Relaxed point defects in Ba10Au3I17 (P21/m)

Each is one defect in a periodic cell, named by the atoms that it adds and removes. Nearby atoms may have rearranged, and its site needn't be the most stable one. Unless it was free, the lattice is the bulk crystal's, which may come from another functional.

One I vacancy (Au12Ba40I67, net moment 1 μB), relaxed in r2SCAN+rVV10:
119
Lattice="0 -9.7408 0 9.0891 -4.8704 -0.0049 1.0609 0 54.2955" pbc="T T T"
Au 0.789 -8.524 0.299
Au 0.789 -3.652 0.299
Ba 6.788 -8.523 1.389
Ba 6.788 -3.653 1.389
I 4.046 -10.958 1.656
I 4.045 -6.088 1.66
I 8.571 -10.958 3.327
I 8.566 -6.088 3.335
Ba 2.075 -8.532 3.444
Ba 2.075 -3.644 3.444
I 5.485 -8.529 4.611
I 5.485 -3.647 4.611
I 2.566 -10.958 5.918
I 2.575 -6.088 5.865
Ba 5.942 -10.958 7.048
Ba 5.945 -6.088 7.037
I 8.596 -13.425 7.288
I 8.596 -8.492 7.288
I 4.063 -8.503 8.919
I 4.063 -3.673 8.919
Ba 1.353 -6.088 9.099
Ba 1.43 -1.218 9.246
I 7.124 -10.958 10.325
I 7.109 -6.088 10.38
I 1.055 -8.43 11.622
I 1.055 -3.746 11.622
Ba 6.679 -8.493 12.819
Ba 6.679 -3.683 12.819
I 4.069 -10.958 12.875
I 8.643 -10.958 14.579
I 8.762 -6.088 14.559
Au 4.685 -6.088 14.697
Ba 2.343 -8.474 14.844
Ba 2.343 -3.702 14.844
Au 5.417 -8.594 15.856
Au 5.417 -3.582 15.856
Au 3.856 -10.958 16.466
Ba 6.76 -6.088 17.436
Ba 6.913 -10.958 17.623
I 0.596 -8.455 17.873
I 0.596 -3.721 17.873
I 5.033 -8.5 19.514
I 5.033 -3.676 19.514
Ba 2.465 -1.218 19.573
Ba 2.479 -6.088 19.879
I 8.1 -6.088 20.72
I 8.146 -10.958 20.852
I 1.931 -8.626 22.133
I 1.931 -3.551 22.133
Ba 7.642 -13.422 23.208
Ba 7.642 -8.495 23.208
I 4.947 -6.088 23.434
I 5.021 -10.958 23.504
I 9.541 -10.958 25.108
I 9.516 -6.088 25.178
Ba 3.095 -8.53 25.407
Ba 3.095 -3.646 25.407
I 6.483 -8.516 26.499
I 6.483 -3.66 26.499
I 3.562 -10.958 27.826
I 3.558 -6.088 27.818
Ba 6.945 -10.958 28.923
Ba 6.947 -6.088 28.926
I 9.6 -13.393 29.181
I 9.6 -8.524 29.181
I 5.058 -8.523 30.841
I 5.058 -3.653 30.841
Ba 2.4 -6.088 31.097
Ba 2.4 -1.218 31.103
I 8.116 -10.958 32.22
I 8.118 -6.088 32.222
I 1.943 -8.521 33.521
I 1.943 -3.655 33.521
Ba 7.625 -13.393 34.671
Ba 7.625 -8.524 34.671
I 5.029 -10.958 34.788
I 5.031 -6.088 34.789
I 9.601 -10.958 36.462
I 9.602 -6.088 36.461
Ba 3.258 -8.523 36.737
Ba 3.258 -3.653 36.737
Au 6.352 -8.523 37.823
Au 6.352 -3.653 37.823
Au 4.789 -10.958 38.398
Au 4.789 -6.088 38.399
Ba 7.881 -10.958 39.49
Ba 7.881 -6.088 39.489
I 1.536 -8.523 39.764
I 1.536 -3.653 39.764
I 6.109 -8.523 41.434
I 6.109 -3.653 41.434
Ba 3.514 -10.958 41.548
Ba 3.514 -6.088 41.548
I 9.197 -10.958 42.709
I 9.197 -6.088 42.709
I 3.026 -8.523 43.998
I 3.026 -3.653 43.998
Ba 8.748 -13.394 45.138
Ba 8.748 -8.523 45.138
I 6.091 -10.958 45.385
I 6.091 -6.088 45.384
I 1.55 -6.088 47.042
I 1.55 -1.218 47.041
Ba 4.206 -8.523 47.284
Ba 4.206 -3.653 47.284
I 7.581 -8.523 48.422
I 7.581 -3.653 48.422
I 4.673 -10.958 49.708
I 4.673 -6.088 49.709
Ba 8.086 -10.958 50.867
Ba 8.086 -6.088 50.867
I 1.59 -8.523 50.985
I 1.59 -3.653 50.985
I 6.116 -8.524 52.658
I 6.116 -3.652 52.658
Ba 3.371 -10.958 52.927
Ba 3.372 -6.088 52.93
Au 9.37 -10.958 54.014
Au 9.369 -6.088 54.014
